Relaxed structures: Ia-3 Dy2O3(110) on Fm-3m Cs2TeCl6(110)

2 cells of Dy2O3(110) on 2 of Cs2TeCl6(110), with [001] along [001]; the film is strained by −1.8% and −1.8% in the plane and +1.7% along its normal. The learned potential PET-MAD placed the film on the substrate, for up to three pairs of terminations. DFT then relaxed up to 6 Å on each side of the interface, with the rest of the substrate held and the rest of the film rigid, and the same atoms of each slab alone.

The interface (60 Cl, 20 Cs, 80 Dy, 120 O and 10 Te atoms), relaxed in r2SCAN+rVV10:
290
Lattice="0 10.3828 0 -14.6835 0 0 0 0 51.2" pbc="T T F"
Cl -12.825 0 6.812
Cl -9.197 0.002 6.814
Cl -5.484 0 6.812
Cl -1.855 0.002 6.814
Te -14.682 -0.001 8.513
Te -7.34 -0.001 8.513
Cl -7.343 2.558 8.582
Cl -0.001 2.558 8.582
Cl -7.346 7.821 8.573
Cl -0.004 7.821 8.573
Cs -11.009 2.466 8.682
Cs -3.667 2.466 8.682
Cs -11.008 7.914 8.673
Cs -3.667 7.914 8.673
Cl -12.803 5.19 10.422
Cl -9.227 5.191 10.416
Cl -5.461 5.19 10.422
Cl -1.885 5.191 10.416
Cl -12.893 10.376 10.399
Cl -9.13 10.378 10.398
Cl -5.551 10.376 10.399
Cl -1.788 10.378 10.398
Cl -11.013 2.641 12.26
Cs -7.342 2.596 12.26
Cl -3.671 2.641 12.26
Cs 0 2.596 12.26
Te -11.013 5.191 12.26
Te -3.671 5.191 12.26
Cl -11.013 7.742 12.26
Cl -3.671 7.742 12.26
Cs -7.342 7.787 12.26
Cs 0 7.787 12.26
Cl -12.88 0 14.128
Cl -9.145 0 14.128
Cl -5.539 0 14.128
Cl -1.803 0 14.128
Cl -12.816 5.191 14.063
Cl -9.209 5.191 14.063
Cl -5.474 5.191 14.063
Cl -1.868 5.191 14.063
Te -7.342 0 15.931
Te 0 0 15.931
Cs -11.013 2.596 15.931
Cl -7.342 2.55 15.931
Cs -3.671 2.596 15.931
Cl 0 2.55 15.931
Cs -11.013 7.787 15.931
Cl -7.342 7.833 15.931
Cs -3.671 7.787 15.931
Cl 0 7.833 15.931
Cl -12.88 0 17.734
Cl -9.145 0 17.734
Cl -5.539 0 17.734
Cl -1.803 0 17.734
Cl -12.816 5.191 17.799
Cl -9.209 5.191 17.799
Cl -5.474 5.191 17.799
Cl -1.868 5.191 17.799
Cs -7.304 2.581 19.598
Cl -3.657 2.624 19.553
Cs -0.02 2.581 19.628
Cl -11.029 2.657 19.604
Te -11.007 5.181 19.596
Te -3.679 5.197 19.598
Cl -3.686 7.722 19.623
Cl -10.992 7.763 19.559
Cs -0.025 7.764 19.586
Cs -7.31 7.914 19.721
Cl -5.507 5.138 21.402
Cl -12.809 5.204 21.43
Cl -1.879 5.165 21.436
Cl -1.785 10.273 21.442
Cl -12.97 10.372 21.443
Cl -5.498 0.063 21.509
Cl -9.208 5.17 21.453
Cl -9.082 0.313 21.601
Cs -10.913 7.934 23
Cs -3.54 2.441 23.075
Cl -14.665 7.74 23.234
Te -0.046 10.253 23.28
Cl -0.072 2.472 23.363
Cs -11.205 2.583 23.45
Te -7.247 0.308 23.497
Cl -7.453 8.206 23.493
Cs -3.882 7.171 23.835
Cl -6.842 2.987 24.053
Cl -12.707 10.161 24.878
Cl -1.984 10.11 24.989
Cl -9.124 0.368 25.051
Cl -5.355 10.376 25.102
O -11.158 2.329 26.71
O -3.418 4.351 26.713
O -3.777 7.441 26.735
Dy -5.213 3.062 26.797
O -14.607 1.565 26.909
O -7.215 6.719 26.85
Dy -12.507 8.277 26.927
O -10.681 9.508 27.049
Dy -9.101 2.833 27.127
Dy -1.777 2.785 27.059
O -11.056 6.74 27.118
O -14.446 7.34 27.138
Dy -9.081 7.95 27.096
Dy -1.761 8.115 27.118
O -3.756 1.628 27.224
O -7.095 2.108 27.244
Dy -13.113 3.128 27.319
O -0.312 4.321 27.271
Dy -5.737 8.33 27.301
O -7.622 9.454 27.367
Dy -3.806 5.735 28.41
O -9.057 4.428 28.521
Dy -11.178 0.569 28.559
O -5.564 4.238 28.595
O -1.74 9.65 28.564
O -12.959 9.452 28.677
Dy -7.251 0.572 28.84
O -12.65 4.742 28.821
Dy -14.619 5.784 28.796
Dy -7.252 5.752 28.83
O -5.285 9.911 28.831
Dy -14.643 0.597 28.876
O -9.294 1.659 28.924
O -1.947 6.854 28.898
O -1.64 2.099 29.136
Dy -10.748 5.774 29.12
O -5.481 7.102 29.136
O -8.955 7.231 29.143
Dy -3.426 0.62 29.158
O -12.868 1.946 29.166
Dy -8.874 3.187 30.544
Dy -1.556 8.367 30.541
O -0.165 4.349 30.618
O -3.509 4.835 30.558
O -7.499 9.517 30.64
O -10.858 10.017 30.593
O -6.97 1.953 30.702
O -14.323 7.135 30.686
Dy -12.804 3.521 30.78
Dy -5.431 3.56 30.759
Dy -12.796 8.727 30.795
Dy -5.45 8.682 30.772
O -3.935 1.949 30.885
O -10.728 4.328 30.935
O -7.376 4.796 30.91
O -11.275 7.124 30.853
O -0.059 9.974 30.937
Dy -2.009 3.217 31.028
Dy -9.345 8.388 31.022
O -3.394 9.518 30.953
O -12.731 1.933 32.343
O -5.389 7.125 32.343
Dy -7.503 0.616 32.411
O -9.277 2.102 32.434
Dy -0.161 5.808 32.411
O -1.935 7.293 32.434
O -1.628 1.627 32.589
O -8.969 6.819 32.589
Dy -10.955 0.594 32.666
Dy -3.613 0.592 32.666
O -12.943 4.751 32.746
Dy -10.954 5.783 32.666
Dy -3.614 5.786 32.666
O -5.601 9.943 32.746
Dy -14.407 0.571 32.921
O -5.292 4.276 32.898
Dy -7.066 5.763 32.921
O -12.633 9.468 32.898
O -1.841 4.445 32.988
O -9.183 9.637 32.988
Dy -12.571 3.191 34.309
Dy -5.229 8.383 34.309
O -7.19 1.582 34.419
O -3.836 2.044 34.405
O -14.531 6.773 34.419
O -11.177 7.235 34.405
O -10.642 4.441 34.471
O -3.3 9.632 34.471
Dy -9.12 2.836 34.565
Dy -1.78 2.874 34.566
Dy -1.778 8.027 34.565
Dy -9.122 8.066 34.566
O -11.048 1.578 34.715
O -14.403 2.044 34.727
O -7.598 4.442 34.661
O -3.707 6.77 34.715
O -7.061 7.235 34.727
O -0.256 9.633 34.661
Dy -5.67 3.192 34.823
Dy -13.012 8.383 34.823
O -1.716 4.444 36.144
O -9.058 9.635 36.144
Dy -3.83 0.568 36.211
O -12.948 4.276 36.234
Dy -11.172 5.759 36.211
O -5.607 9.467 36.234
O -5.299 4.754 36.388
O -12.641 9.946 36.388
Dy -14.626 0.597 36.467
Dy -7.282 0.593 36.466
O -1.93 1.627 36.547
Dy -14.624 5.785 36.466
Dy -7.285 5.788 36.467
O -9.272 6.818 36.547
Dy -10.735 0.618 36.721
O -8.96 2.102 36.699
Dy -3.394 5.81 36.721
O -1.618 7.293 36.699
O -5.509 1.935 36.787
O -12.851 7.126 36.787
Dy -1.556 3.189 38.109
Dy -8.898 8.381 38.109
O -7.508 4.337 38.205
O -10.862 4.798 38.217
O -0.167 9.528 38.205
O -3.52 9.989 38.217
O -14.313 1.937 38.273
O -6.971 7.129 38.273
Dy -12.79 3.542 38.367
Dy -5.447 3.506 38.365
Dy -12.789 8.697 38.365
Dy -5.448 8.733 38.367
O -11.268 1.935 38.462
O -3.391 4.333 38.528
O -0.037 4.798 38.515
O -3.926 7.126 38.462
O -10.732 9.525 38.528
O -7.379 9.989 38.515
Dy -9.341 3.186 38.623
Dy -1.999 8.377 38.623
O -5.402 1.928 39.933
O -12.744 7.119 39.933
Dy -0.168 0.624 40.023
O -1.932 2.107 40.037
Dy -7.509 5.815 40.023
O -9.274 7.299 40.037
O -8.971 1.622 40.203
O -1.629 6.813 40.203
Dy -10.96 0.606 40.263
Dy -3.609 0.587 40.254
O -5.605 4.761 40.33
Dy -10.951 5.778 40.254
Dy -3.618 5.797 40.263
O -12.947 9.953 40.33
Dy -7.055 0.566 40.497
O -12.63 4.269 40.528
Dy -14.397 5.758 40.497
O -5.288 9.46 40.528
O -9.181 4.426 40.603
O -1.839 9.617 40.603
Dy -5.229 3.232 41.919
Dy -12.571 8.423 41.919
O -14.526 1.614 42.025
O -11.192 2.037 42.045
O -3.308 4.443 42.029
O -7.184 6.806 42.025
O -3.85 7.229 42.045
O -10.65 9.634 42.029
Dy -1.771 2.872 42.192
Dy -9.113 8.063 42.192
O -3.7 1.578 42.286
O -7.067 2.041 42.324
Dy -9.144 2.865 42.255
O -0.218 4.47 42.316
O -11.042 6.769 42.286
O -14.409 7.233 42.324
Dy -1.802 8.057 42.255
O -7.56 9.662 42.316
Dy -12.971 3.244 42.594
Dy -5.629 8.436 42.594
O -9.108 4.487 43.713
O -1.767 9.679 43.713
Dy -11.247 0.599 43.77
O -5.636 4.314 43.763
Dy -3.905 5.791 43.77
O -12.978 9.506 43.763
Dy -7.276 0.658 43.923
Dy -14.617 5.85 43.923
Dy -14.599 0.63 43.974
Dy -7.258 5.822 43.974
O -9.257 1.358 44.131
O -12.64 4.942 44.1
O -1.915 6.549 44.131
O -5.298 10.134 44.1
Dy -3.301 0.639 44.166
Dy -10.643 5.831 44.166
O -12.878 1.89 44.326
O -1.682 2.088 44.27
O -5.536 7.081 44.326
O -9.024 7.28 44.27

The strained slab of Ia-3 Dy2O3(110) alone (80 Dy and 120 O atoms), relaxed in r2SCAN+rVV10:
200
Lattice="0 10.3828 0 -14.6835 0 0 0 0 30.72" pbc="T T F"
O -14.604 1.514 6.647
O -11.139 2.237 6.636
O -7.263 6.706 6.647
O -3.798 7.428 6.636
Dy -5.143 3.093 6.656
O -3.36 4.343 6.694
Dy -12.485 8.285 6.656
O -10.701 9.535 6.694
O -7.1 2.141 6.843
O -14.442 7.332 6.843
Dy -1.76 2.788 6.874
Dy -9.13 2.857 6.91
Dy -9.102 7.98 6.874
Dy -1.788 8.048 6.91
O -3.743 1.586 6.984
O -0.268 4.298 7.045
O -11.084 6.777 6.984
O -7.61 9.49 7.044
Dy -13.09 3.085 7.089
Dy -5.748 8.277 7.09
Dy -11.151 0.563 8.281
O -9.074 4.428 8.321
Dy -3.809 5.754 8.281
O -1.732 9.619 8.321
O -5.587 4.228 8.426
O -12.928 9.42 8.426
Dy -14.624 0.558 8.633
Dy -7.228 0.586 8.55
O -12.623 4.706 8.592
Dy -7.282 5.75 8.633
Dy -14.57 5.777 8.55
O -5.282 9.897 8.592
O -9.245 1.647 8.686
O -1.904 6.838 8.686
Dy -3.409 0.589 8.934
O -12.875 1.912 8.947
O -1.615 2.064 8.925
Dy -10.751 5.781 8.934
O -5.533 7.103 8.947
O -8.956 7.255 8.925
Dy -8.873 3.168 10.326
Dy -1.531 8.36 10.326
O -0.156 4.352 10.383
O -3.502 4.827 10.369
O -7.498 9.544 10.383
O -10.844 10.018 10.369
O -6.958 1.939 10.459
O -14.3 7.13 10.459
Dy -12.799 3.503 10.554
Dy -5.431 3.541 10.566
Dy -12.773 8.732 10.566
Dy -5.457 8.695 10.554
O -3.92 1.937 10.655
O -10.726 4.315 10.727
O -7.385 4.778 10.706
O -11.262 7.128 10.654
O -3.384 9.506 10.727
O -0.044 9.969 10.706
Dy -1.993 3.208 10.806
Dy -9.334 8.4 10.806
O -12.719 1.93 12.125
O -5.377 7.122 12.125
Dy -7.491 0.613 12.193
O -9.265 2.099 12.215
Dy -0.149 5.805 12.193
O -1.923 7.291 12.215
Dy -10.943 0.591 12.447
Dy -3.601 0.589 12.448
O -1.615 1.624 12.37
Dy -10.942 5.78 12.448
Dy -3.602 5.783 12.447
O -8.957 6.816 12.37
O -12.931 4.748 12.528
O -5.589 9.94 12.528
Dy -14.395 0.568 12.703
O -5.28 4.273 12.68
Dy -7.053 5.76 12.703
O -12.621 9.465 12.68
O -1.829 4.442 12.77
O -9.171 9.634 12.77
Dy -12.559 3.188 14.091
Dy -5.217 8.38 14.091
O -7.178 1.579 14.2
O -3.823 2.041 14.187
O -14.519 6.771 14.2
O -11.165 7.233 14.187
Dy -9.108 2.833 14.347
Dy -1.768 2.871 14.348
O -10.63 4.438 14.253
Dy -1.766 8.024 14.347
Dy -9.11 8.063 14.348
O -3.288 9.629 14.253
O -7.585 4.439 14.443
O -0.244 9.63 14.443
O -11.036 1.576 14.497
O -14.391 2.041 14.508
O -3.695 6.767 14.497
O -7.049 7.233 14.508
Dy -5.658 3.189 14.605
Dy -13 8.381 14.605
O -1.704 4.441 15.926
O -9.046 9.632 15.926
Dy -3.818 0.565 15.992
O -12.936 4.273 16.016
Dy -11.16 5.756 15.992
O -5.595 9.464 16.016
Dy -14.614 0.594 16.248
Dy -7.27 0.59 16.248
O -5.287 4.751 16.17
Dy -14.612 5.782 16.248
Dy -7.272 5.785 16.248
O -12.629 9.943 16.17
O -1.918 1.624 16.328
O -9.26 6.815 16.328
Dy -10.723 0.616 16.503
O -8.948 2.099 16.48
Dy -3.382 5.807 16.503
O -1.606 7.29 16.48
O -5.497 1.932 16.568
O -12.839 7.123 16.568
Dy -1.544 3.186 17.891
Dy -8.886 8.378 17.891
O -7.496 4.334 17.987
O -10.85 4.795 17.999
O -0.155 9.525 17.987
O -3.508 9.986 17.999
O -14.301 1.934 18.055
Dy -12.778 3.539 18.149
Dy -5.435 3.503 18.147
O -6.959 7.126 18.055
Dy -12.777 8.694 18.147
Dy -5.436 8.73 18.149
O -11.255 1.932 18.243
O -3.914 7.123 18.243
O -3.378 4.33 18.309
O -0.025 4.795 18.296
O -10.72 9.522 18.309
O -7.366 9.986 18.296
Dy -9.329 3.183 18.405
Dy -1.987 8.374 18.405
O -5.39 1.925 19.715
O -12.732 7.116 19.715
Dy -0.156 0.621 19.804
O -1.92 2.105 19.818
Dy -7.497 5.812 19.804
O -9.262 7.296 19.818
Dy -10.948 0.603 20.044
Dy -3.597 0.584 20.036
O -8.959 1.619 19.985
Dy -10.939 5.776 20.036
Dy -3.606 5.794 20.044
O -1.617 6.81 19.985
O -5.593 4.758 20.112
O -12.935 9.95 20.112
Dy -7.043 0.563 20.278
O -12.618 4.266 20.31
Dy -14.385 5.755 20.278
O -5.276 9.458 20.31
O -9.169 4.423 20.385
O -1.827 9.615 20.385
Dy -5.217 3.229 21.701
Dy -12.559 8.42 21.701
O -14.514 1.611 21.807
O -11.18 2.034 21.827
O -3.296 4.44 21.811
O -7.172 6.803 21.807
O -3.838 7.226 21.827
O -10.638 9.631 21.811
Dy -9.132 2.863 22.036
Dy -1.759 2.869 21.974
Dy -9.101 8.06 21.974
Dy -1.79 8.054 22.036
O -3.688 1.575 22.067
O -7.055 2.038 22.106
O -0.206 4.467 22.098
O -11.03 6.766 22.067
O -14.396 7.23 22.106
O -7.548 9.659 22.098
Dy -12.959 3.242 22.376
Dy -5.617 8.433 22.376
O -5.624 4.312 23.545
O -9.096 4.485 23.494
O -12.966 9.503 23.545
O -1.754 9.676 23.494
Dy -11.235 0.596 23.552
Dy -3.893 5.788 23.552
Dy -7.263 0.656 23.705
Dy -14.605 5.847 23.705
Dy -14.587 0.627 23.755
Dy -7.246 5.819 23.755
Dy -3.289 0.637 23.947
O -9.245 1.355 23.913
O -12.628 4.939 23.882
Dy -10.631 5.828 23.947
O -1.903 6.546 23.913
O -5.286 10.131 23.882
O -12.866 1.887 24.108
O -1.67 2.085 24.052
O -5.524 7.078 24.108
O -9.012 7.277 24.052

The interface (60 Cl, 20 Cs, 80 Dy, 120 O and 10 Te atoms), relaxed in r2SCAN+rVV10:
290
Lattice="0 10.3828 0 -14.6835 0 0 0 0 51.2" pbc="T T F"
Cl -12.825 0 6.61
Cl -9.197 0.002 6.612
Cl -5.484 0 6.61
Cl -1.855 0.002 6.612
Te -14.682 -0.001 8.311
Te -7.34 -0.001 8.311
Cl -7.343 2.558 8.381
Cl -0.001 2.558 8.381
Cl -7.346 7.821 8.371
Cl -0.004 7.821 8.371
Cs -11.009 2.466 8.48
Cs -3.667 2.466 8.48
Cs -11.008 7.914 8.472
Cs -3.667 7.914 8.472
Cl -12.803 5.19 10.22
Cl -9.227 5.191 10.215
Cl -5.461 5.19 10.22
Cl -1.885 5.191 10.215
Cl -12.893 10.376 10.197
Cl -9.13 10.378 10.197
Cl -5.551 10.376 10.197
Cl -1.788 10.378 10.197
Cl -11.013 2.641 12.059
Cs -7.342 2.596 12.059
Cl -3.671 2.641 12.059
Cs 0 2.596 12.059
Te -11.013 5.191 12.059
Te -3.671 5.191 12.059
Cl -11.013 7.742 12.059
Cl -3.671 7.742 12.059
Cs -7.342 7.787 12.059
Cs 0 7.787 12.059
Cl -12.88 0 13.926
Cl -9.145 0 13.926
Cl -5.539 0 13.926
Cl -1.803 0 13.926
Cl -12.816 5.191 13.862
Cl -9.209 5.191 13.862
Cl -5.474 5.191 13.862
Cl -1.868 5.191 13.862
Te -7.342 0 15.73
Te 0 0 15.73
Cs -11.013 2.596 15.73
Cl -7.342 2.55 15.73
Cs -3.671 2.596 15.73
Cl 0 2.55 15.73
Cs -11.013 7.787 15.73
Cl -7.342 7.833 15.73
Cs -3.671 7.787 15.73
Cl 0 7.833 15.73
Cl -12.88 0 17.533
Cl -9.145 0 17.533
Cl -5.539 0 17.533
Cl -1.803 0 17.533
Cl -12.816 5.191 17.597
Cl -9.209 5.191 17.597
Cl -5.474 5.191 17.597
Cl -1.868 5.191 17.597
Cs -7.365 2.664 19.329
Cs -7.32 7.757 19.347
Cs -14.647 2.629 19.4
Cl -3.657 2.647 19.36
Cl -11.011 2.654 19.389
Te -11.012 5.172 19.414
Te -3.664 5.229 19.409
Cl -3.664 7.75 19.389
Cl -11.021 7.758 19.358
Cs -0.01 7.774 19.379
Cl -5.634 0.103 21.104
Cl -9.142 10.373 21.112
Cl -1.694 0.063 21.233
Cl -12.801 5.201 21.245
Cl -9.209 5.22 21.214
Cl -5.454 5.21 21.241
Cl -1.859 5.21 21.225
Cl -12.893 10.368 21.297
Cs -3.622 2.61 22.825
Cs -10.984 7.83 22.838
Te -7.405 0.069 22.864
Cl -7.505 2.591 22.901
Cl -7.286 7.891 22.916
Cl -0.086 7.834 22.988
Cl -14.566 2.543 23.097
Te -14.648 10.369 23.052
Cs -3.786 7.649 24.187
Cl -5.375 0.265 24.546
Cs -11.109 2.863 24.476
Cl -9.319 10.254 24.627
Cl -2.029 0.127 24.697
Cl -12.76 10.06 24.823
O -11.02 1.691 27.038
O -3.651 6.837 26.994
O -11.222 4.713 27.091
O -0.217 7.047 27.145
Dy -5.918 0.443 27.241
O -7.569 1.898 27.188
Dy -13.24 5.649 27.227
O -7.274 6.333 27.254
Dy -9.275 0.39 27.429
O -14.632 1.173 27.392
Dy -1.935 0.432 27.478
Dy -1.929 5.559 27.481
Dy -9.265 5.67 27.488
O -3.945 9.877 27.454
Dy -12.653 0.357 27.628
O -3.575 4.077 27.63
O -0.044 4.287 27.723
Dy -5.309 5.557 27.667
O -10.892 9.29 27.689
O -7.434 9.492 27.769
Dy -10.916 3.022 28.793
Dy -3.567 8.209 28.831
O -5.527 1.404 29.136
O -2.151 1.826 29.088
O -9.017 4.282 29.071
O -12.83 6.533 29.1
O -9.475 7.024 29.087
O -1.636 9.428 29.102
Dy -0.058 2.621 29.157
Dy -7.454 2.665 29.226
Dy -7.396 7.842 29.169
Dy -0.095 7.841 29.216
O -5.348 6.993 29.344
O -9.407 1.437 29.393
O -12.673 1.814 29.362
O -5.909 4.239 29.38
O -2.029 6.565 29.38
O -13.241 9.405 29.375
Dy -3.992 2.998 29.493
Dy -11.326 8.207 29.505
O -0.029 4.216 30.808
O -7.375 9.402 30.804
Dy -2.155 0.348 30.895
O -11.263 4.056 30.864
Dy -9.499 5.543 30.905
O -3.923 9.232 30.873
Dy -12.926 0.395 31.135
Dy -5.6 0.37 31.137
O -3.6 4.539 31.065
Dy -12.941 5.551 31.148
Dy -5.585 5.58 31.148
O -10.943 9.729 31.074
O -0.235 1.408 31.197
O -7.575 6.601 31.196
Dy -9.04 0.409 31.377
O -7.279 1.884 31.37
Dy -1.692 5.588 31.389
O -14.614 7.082 31.353
O -3.807 1.704 31.469
O -11.147 6.895 31.467
Dy -14.549 2.973 32.771
Dy -7.207 8.164 32.771
O -12.623 1.72 32.935
O -5.818 4.12 32.867
O -9.171 4.581 32.879
O -5.281 6.912 32.935
O -13.16 9.312 32.867
O -1.83 9.772 32.879
Dy -11.1 3.325 33.029
Dy -3.757 3.289 33.026
Dy -11.098 8.48 33.026
Dy -3.758 8.517 33.029
O -9.577 1.718 33.123
O -2.235 6.909 33.123
O -1.7 4.117 33.189
O -13.03 4.581 33.176
O -9.042 9.308 33.189
O -5.688 9.773 33.176
Dy -7.65 2.969 33.284
Dy -0.309 8.161 33.284
O -3.699 1.716 34.605
O -11.04 6.908 34.605
Dy -13.154 0.4 34.673
O -0.245 1.885 34.695
Dy -5.812 5.591 34.673
O -7.587 7.077 34.695
Dy -9.264 0.375 34.928
Dy -1.923 0.377 34.927
O -7.279 1.41 34.85
Dy -9.265 5.569 34.927
Dy -1.922 5.566 34.928
O -14.62 6.602 34.85
O -3.91 4.535 35.008
O -11.252 9.726 35.008
Dy -5.375 0.354 35.183
O -10.943 4.059 35.159
O -7.492 4.228 35.249
Dy -12.717 5.546 35.183
O -3.601 9.251 35.159
O -0.15 9.42 35.249
Dy -3.538 2.974 36.571
Dy -10.88 8.166 36.571
O -12.841 1.365 36.68
O -9.487 1.827 36.666
O -1.609 4.224 36.733
O -5.499 6.557 36.68
O -2.145 7.019 36.666
O -8.951 9.415 36.733
Dy -0.088 2.619 36.827
Dy -7.431 2.658 36.828
Dy -7.43 7.81 36.827
Dy -0.089 7.849 36.828
O -13.249 4.225 36.923
O -5.907 9.416 36.923
O -2.016 1.362 36.977
O -5.371 1.827 36.988
O -9.358 6.553 36.977
O -12.713 7.019 36.988
Dy -11.321 2.975 37.085
Dy -3.979 8.167 37.085
O -7.367 4.227 38.406
O -0.026 9.419 38.406
Dy -9.481 0.351 38.472
O -3.916 4.059 38.496
Dy -2.139 5.542 38.472
O -11.258 9.251 38.496
O -10.95 4.537 38.65
O -3.609 9.729 38.65
Dy -12.934 0.376 38.727
Dy -5.594 0.38 38.728
Dy -12.936 5.571 38.728
Dy -5.592 5.568 38.727
O -7.581 1.41 38.808
O -0.239 6.601 38.808
Dy -1.703 0.402 38.982
O -11.16 1.718 39.048
O -14.611 1.885 38.96
Dy -9.045 5.593 38.982
O -3.818 6.909 39.048
O -7.269 7.076 38.96
Dy -7.204 2.992 40.377
Dy -14.546 8.184 40.377
O -5.273 1.726 40.522
O -13.155 4.103 40.454
O -1.814 4.566 40.471
O -12.614 6.917 40.522
O -5.814 9.294 40.454
O -9.156 9.758 40.471
Dy -11.082 3.283 40.631
Dy -3.76 3.328 40.616
Dy -11.101 8.52 40.616
Dy -3.741 8.474 40.631
O -2.232 1.724 40.731
O -9.574 6.915 40.731
O -9.04 4.135 40.793
O -5.686 4.616 40.811
O -1.698 9.326 40.793
O -13.027 9.807 40.811
Dy -0.315 2.954 40.857
Dy -7.657 8.145 40.857
O -11.014 1.698 42.238
O -3.672 6.89 42.238
Dy -5.786 0.38 42.26
O -7.575 1.854 42.259
Dy -13.128 5.572 42.26
O -0.233 7.046 42.259
O -14.631 1.419 42.497
O -7.29 6.611 42.497
Dy -9.256 0.35 42.557
Dy -1.954 0.363 42.632
O -11.254 4.5 42.594
Dy -1.914 5.541 42.557
Dy -9.296 5.555 42.632
O -3.912 9.692 42.594
O -3.604 4.011 42.763
O -10.945 9.202 42.763
Dy -12.729 0.343 42.908
O -0.126 4.213 42.863
Dy -5.387 5.535 42.908
O -7.468 9.405 42.863
Dy -10.793 2.876 44.116
Dy -3.451 8.068 44.116
O -5.477 1.351 44.221
O -8.937 4.09 44.157
O -12.819 6.543 44.221
O -1.595 9.281 44.157
Dy -7.436 2.582 44.325
Dy -0.068 2.646 44.288
Dy -7.409 7.837 44.288
Dy -0.095 7.773 44.325
O -2.095 1.926 44.363
O -9.436 7.118 44.363
O -9.273 1.304 44.539
Dy -4.059 2.858 44.535
O -5.823 4.124 44.507
O -1.931 6.496 44.539
Dy -11.401 8.05 44.535
O -13.165 9.315 44.507
O -12.745 2.037 44.565
O -5.404 7.229 44.565
